Relaxed point defects in Hf2GeN (P63/mmc)

Each is one defect in a periodic cell, named by the atoms that it adds and removes. Nearby atoms may have rearranged, and its site needn't be the most stable one. Unless it was free, the lattice is the bulk crystal's, which may come from another functional.

One interstitial H atom (Ge14HHf28N14), relaxed in r2SCAN with the lattice free:
57
Lattice="6.49 5.6205 0 1.6225 -8.4308 0 0 0 -13.3422" pbc="T T T"
Hf 1.61 -4.686 -12.078
Hf 4.871 -4.687 -12.092
Hf 3.228 -1.892 -12.143
Hf 6.502 -1.864 -12.078
Hf 1.649 0.923 -12.143
Hf 4.877 0.919 -12.078
Hf 6.49 3.769 -12.143
Ge 1.778 -6.597 -10.046
Ge 3.235 -3.736 -10.016
Ge 6.512 -3.747 -10.016
Ge 4.763 -1.054 -10.046
Ge 1.625 -0.94 -10.02
Ge 3.242 1.852 -10.016
Ge 6.448 2.02 -10.046
H 6.493 -0.004 -8.873
Hf 1.586 -4.703 -7.955
Hf 6.499 -1.835 -7.955
Hf 4.904 0.907 -7.955
Hf 4.871 -4.687 -7.937
Hf 3.245 -1.883 -7.902
Hf 1.632 0.933 -7.902
Hf 6.49 3.749 -7.902
N 3.245 -5.614 -6.686
N 1.621 -2.835 -6.676
N 4.881 -2.816 -6.686
N 8.1 -2.8 -6.676
N 3.268 0.003 -6.676
N 4.863 2.799 -6.686
N 6.493 -0.004 -6.553
Hf 1.64 -6.567 -5.418
Hf 3.245 -3.756 -5.428
Hf 6.49 -3.745 -5.428
Hf 1.625 -0.94 -5.426
Hf 4.858 -0.95 -5.418
Hf 3.254 1.87 -5.428
Hf 6.491 1.885 -5.418
Ge 1.624 -4.688 -3.342
Ge 4.871 -4.687 -3.342
Ge 3.247 -1.877 -3.342
Ge 6.494 -1.875 -3.342
Ge 1.626 0.933 -3.342
Ge 4.872 0.932 -3.342
Ge 6.493 3.744 -3.342
Hf 1.627 -6.556 -1.257
Hf 3.243 -3.759 -1.261
Hf 6.488 -3.742 -1.261
Hf 1.625 -0.94 -1.269
Hf 4.874 -0.944 -1.257
Hf 3.257 1.87 -1.261
Hf 6.488 1.869 -1.257
N 3.249 -5.619 -0.006
N 1.614 -2.829 -0.024
N 4.874 -2.817 -0.006
N 8.108 -2.796 -0.024
N 3.267 -0.006 -0.024
N 6.493 -0.004 -0.006
N 4.865 2.805 -0.006

One interstitial C atom (CGe18Hf36N18), relaxed in r2SCAN with the lattice free:
73
Lattice="4.8968 8.4816 0 4.8968 -8.4816 0 0 0 -13.2511" pbc="T T T"
N 6.521 -5.652 -13.21
N 4.886 -2.82 -13.229
N 3.259 -0.002 -13.229
N 6.514 -0.002 -13.229
N 9.783 -0.002 -13.21
N 4.886 2.839 -13.238
N 8.148 2.83 -13.21
N 3.263 5.65 -13.238
N 6.51 5.65 -13.238
Hf 4.886 -4.699 -11.973
Hf 3.26 -1.88 -11.991
Hf 6.512 -1.88 -11.991
Hf 1.632 0.937 -11.973
Hf 4.886 0.937 -11.991
Hf 8.14 0.937 -11.973
Hf 3.261 3.775 -12.007
Hf 6.512 3.775 -12.007
Hf 4.886 6.59 -12.007
Ge 4.886 -6.596 -9.937
Ge 3.223 -3.76 -9.937
Ge 6.549 -3.76 -9.937
Ge 1.614 -0.972 -9.937
Ge 8.159 -0.972 -9.937
Ge 4.886 -0.941 -9.937
Ge 3.276 1.908 -9.937
Ge 6.496 1.908 -9.937
Ge 4.886 4.713 -9.937
Hf 4.886 -4.699 -7.9
Hf 3.26 -1.88 -7.882
Hf 6.512 -1.88 -7.882
Hf 1.632 0.937 -7.9
Hf 4.886 0.937 -7.882
Hf 8.14 0.937 -7.9
Hf 3.261 3.775 -7.866
Hf 6.512 3.775 -7.866
Hf 4.886 6.59 -7.866
N 6.521 -5.652 -6.663
N 9.783 -0.002 -6.663
N 8.148 2.83 -6.663
N 4.886 -2.82 -6.644
N 3.259 -0.002 -6.644
N 6.514 -0.002 -6.644
N 4.886 2.839 -6.635
N 3.263 5.65 -6.635
N 6.51 5.65 -6.635
Hf 4.886 -6.596 -5.426
Hf 3.254 -3.758 -5.41
Hf 6.518 -3.758 -5.41
Hf 1.631 -0.946 -5.41
Hf 4.886 -0.941 -5.374
Hf 8.142 -0.946 -5.41
Hf 3.262 1.881 -5.41
Hf 6.51 1.881 -5.41
Hf 4.886 4.713 -5.343
C 4.886 -6.596 -3.311
Ge 4.886 -4.605 -3.311
Ge 3.237 -1.894 -3.311
Ge 6.536 -1.894 -3.311
Ge 1.714 0.891 -3.311
Ge 8.059 0.891 -3.311
Ge 4.886 0.964 -3.311
Ge 3.185 3.731 -3.311
Ge 6.588 3.731 -3.311
Ge 4.886 6.678 -3.311
Hf 4.886 4.713 -1.279
Hf 4.886 -6.596 -1.196
Hf 3.254 -3.758 -1.212
Hf 6.518 -3.758 -1.212
Hf 1.631 -0.946 -1.212
Hf 4.886 -0.941 -1.248
Hf 8.142 -0.946 -1.212
Hf 3.262 1.881 -1.212
Hf 6.51 1.881 -1.212

One interstitial B atom (BGe18Hf36N18), relaxed in r2SCAN with the lattice free:
73
Lattice="4.8963 8.4807 0 4.8963 -8.4807 0 0 0 -13.1838" pbc="T T T"
N 4.898 2.826 -13.116
Hf 1.627 0.937 -11.965
Hf 8.169 0.937 -11.965
Hf 4.898 6.603 -11.965
Hf 4.898 -4.71 -11.948
Hf 3.268 -1.887 -11.948
Hf 6.528 -1.887 -11.948
Hf 4.898 0.936 -11.931
Hf 3.261 3.771 -11.931
Hf 6.535 3.771 -11.931
Ge 4.898 -6.604 -9.886
Ge 3.277 -3.764 -9.886
Ge 6.519 -3.764 -9.886
Ge 4.898 -0.957 -9.886
Ge 1.628 -0.94 -9.886
Ge 8.168 -0.94 -9.886
Ge 3.224 1.859 -9.886
Ge 6.572 1.859 -9.886
Ge 4.898 4.759 -9.886
Hf 4.898 -4.71 -7.824
Hf 3.268 -1.887 -7.824
Hf 6.528 -1.887 -7.824
Hf 1.627 0.937 -7.807
Hf 4.898 0.936 -7.841
Hf 8.169 0.937 -7.807
Hf 3.261 3.771 -7.841
Hf 6.535 3.771 -7.841
Hf 4.898 6.603 -7.807
N 4.898 2.826 -6.656
N 3.286 -5.662 -6.578
N 6.509 -5.662 -6.578
N 1.637 -2.806 -6.578
N 4.898 -2.828 -6.569
N 8.158 -2.806 -6.578
N 0.002 -0.001 -6.589
N 3.249 -0.015 -6.578
N 6.547 -0.015 -6.578
Hf 3.26 -3.774 -5.352
Hf 6.536 -3.774 -5.352
Hf 4.898 -0.937 -5.352
Hf 3.281 1.892 -5.399
Hf 6.515 1.892 -5.399
Hf 4.898 4.693 -5.399
Hf 4.898 -6.637 -5.261
Hf 1.6 -0.924 -5.261
Hf 8.196 -0.924 -5.261
Ge 4.898 -4.687 -3.294
Ge 3.288 -1.898 -3.294
Ge 6.508 -1.898 -3.294
B 0.002 -0.001 -3.294
Ge 4.898 0.982 -3.294
Ge 1.834 1.057 -3.294
Ge 7.961 1.057 -3.294
Ge 3.301 3.748 -3.294
Ge 6.495 3.748 -3.294
Ge 4.898 6.363 -3.294
Hf 4.898 -6.637 -1.328
Hf 1.6 -0.924 -1.328
Hf 8.196 -0.924 -1.328
Hf 3.26 -3.774 -1.237
Hf 6.536 -3.774 -1.237
Hf 4.898 -0.937 -1.237
Hf 3.281 1.892 -1.19
Hf 6.515 1.892 -1.19
Hf 4.898 4.693 -1.19
N 3.286 -5.662 -0.01
N 6.509 -5.662 -0.01
N 1.637 -2.806 -0.011
N 4.898 -2.828 -0.02
N 8.158 -2.806 -0.011
N 0.002 -0.001 0.001
N 3.249 -0.015 -0.011
N 6.547 -0.015 -0.011

One interstitial O atom (Ge18Hf36N18O), relaxed in r2SCAN with the lattice free:
73
Lattice="4.8933 8.4754 0 4.8933 -8.4754 0 0 0 -13.2521" pbc="T T T"
Hf 4.888 -4.705 -12.051
Hf 3.264 -1.893 -12.051
Hf 4.898 0.937 -12.051
Hf 8.146 0.937 -12.051
Hf 3.262 3.77 -12.051
Hf 4.886 6.583 -12.051
Hf 6.522 -1.887 -11.991
Hf 1.629 0.938 -12.007
Hf 6.522 3.763 -11.994
Ge 4.584 -6.418 -9.943
Ge 6.522 -3.858 -9.943
Ge 3.322 -3.735 -9.943
Ge 1.629 -1.299 -9.943
Ge 4.815 -0.901 -9.943
Ge 8.229 -0.901 -9.943
O 1.629 0.938 -9.943
Ge 6.522 1.809 -9.943
Ge 3.566 2.057 -9.943
Ge 4.829 4.741 -9.943
Hf 6.522 -1.887 -7.895
Hf 1.629 0.938 -7.88
Hf 6.522 3.763 -7.893
Hf 4.888 -4.705 -7.835
Hf 3.264 -1.893 -7.835
Hf 4.898 0.937 -7.835
Hf 8.146 0.937 -7.835
Hf 3.262 3.77 -7.835
Hf 4.886 6.583 -7.835
N 4.906 -2.82 -6.605
N 8.137 -2.82 -6.605
N 0.021 0.01 -6.606
N 3.236 0.01 -6.606
N 6.522 -0.021 -6.605
N 1.629 2.795 -6.606
N 4.9 2.827 -6.61
N 8.144 2.827 -6.61
N 6.522 5.636 -6.61
Hf 4.886 -6.592 -5.363
Hf 3.256 -3.772 -5.372
Hf 6.522 -3.775 -5.382
Hf 1.629 -0.951 -5.363
Hf 4.886 -0.943 -5.382
Hf 8.157 -0.943 -5.382
Hf 3.265 1.883 -5.363
Hf 6.522 1.884 -5.372
Hf 4.894 4.703 -5.372
Ge 4.89 -4.692 -3.317
Ge 3.277 -1.898 -3.317
Ge 6.522 -1.887 -3.317
Ge 1.629 0.938 -3.317
Ge 4.909 0.929 -3.317
Ge 8.135 0.929 -3.317
Ge 3.26 3.783 -3.317
Ge 6.522 3.763 -3.317
Ge 4.874 6.578 -3.317
Hf 4.886 -6.592 -1.271
Hf 3.256 -3.772 -1.262
Hf 6.522 -3.775 -1.253
Hf 1.629 -0.951 -1.271
Hf 4.886 -0.943 -1.253
Hf 8.157 -0.943 -1.253
Hf 3.265 1.883 -1.271
Hf 6.522 1.884 -1.262
Hf 4.894 4.703 -1.262
N 4.906 -2.82 -0.03
N 8.137 -2.82 -0.03
N 0.021 0.01 -0.028
N 3.236 0.01 -0.028
N 6.522 -0.021 -0.03
N 1.629 2.795 -0.028
N 4.9 2.827 -0.025
N 8.144 2.827 -0.025
N 6.522 5.636 -0.025

One interstitial F atom (FGe18Hf36N18), relaxed in r2SCAN with the lattice free:
73
Lattice="4.8887 8.4674 0 4.8887 -8.4674 0 0 0 -13.3129" pbc="T T T"
Hf 4.888 -4.701 -12.125
Hf 3.263 -1.887 -12.125
Hf 6.516 -1.885 -12.051
Hf 1.627 0.937 -12.102
Hf 4.891 0.933 -12.125
Hf 8.14 0.933 -12.125
Hf 3.255 3.767 -12.125
Hf 4.879 6.58 -12.125
Hf 6.516 3.76 -12.026
Ge 4.345 -6.277 -9.989
Ge 6.516 -3.877 -9.989
Ge 3.383 -3.694 -9.989
Ge 1.627 -1.569 -9.989
Ge 4.791 -0.889 -9.989
Ge 8.24 -0.889 -9.989
F 1.627 0.937 -9.989
Ge 6.516 1.733 -9.989
Ge 3.797 2.19 -9.989
Ge 4.76 4.773 -9.989
Hf 6.516 3.76 -7.952
Hf 4.888 -4.701 -7.853
Hf 3.263 -1.887 -7.853
Hf 6.516 -1.885 -7.927
Hf 1.627 0.937 -7.876
Hf 4.891 0.933 -7.853
Hf 8.14 0.933 -7.853
Hf 3.255 3.767 -7.853
Hf 4.879 6.58 -7.853
N 4.906 -2.815 -6.628
N 8.126 -2.815 -6.628
N 0.029 0.015 -6.626
N 3.225 0.015 -6.626
N 6.516 -0.026 -6.628
N 1.627 2.782 -6.626
N 4.905 2.83 -6.636
N 8.126 2.83 -6.636
N 6.516 5.62 -6.636
Hf 4.876 -6.584 -5.38
Hf 3.254 -3.768 -5.395
Hf 6.516 -3.774 -5.401
Hf 1.627 -0.956 -5.38
Hf 4.88 -0.941 -5.401
Hf 8.151 -0.941 -5.401
Hf 3.266 1.884 -5.38
Hf 6.516 1.881 -5.395
Hf 4.889 4.699 -5.395
Ge 4.879 -4.68 -3.333
Ge 3.277 -1.905 -3.333
Ge 6.516 -1.885 -3.333
Ge 1.627 0.937 -3.333
Ge 4.914 0.93 -3.333
Ge 8.118 0.93 -3.333
Ge 3.264 3.787 -3.333
Ge 6.516 3.76 -3.333
Ge 4.866 6.562 -3.333
Hf 4.876 -6.584 -1.285
Hf 3.254 -3.768 -1.27
Hf 6.516 -3.774 -1.264
Hf 1.627 -0.956 -1.285
Hf 4.88 -0.941 -1.264
Hf 8.151 -0.941 -1.264
Hf 3.266 1.884 -1.285
Hf 6.516 1.881 -1.27
Hf 4.889 4.699 -1.27
N 4.906 -2.815 -0.037
N 8.126 -2.815 -0.037
N 0.029 0.015 -0.039
N 3.225 0.015 -0.039
N 6.516 -0.026 -0.037
N 1.627 2.782 -0.039
N 4.905 2.83 -0.029
N 8.126 2.83 -0.029
N 6.516 5.619 -0.029
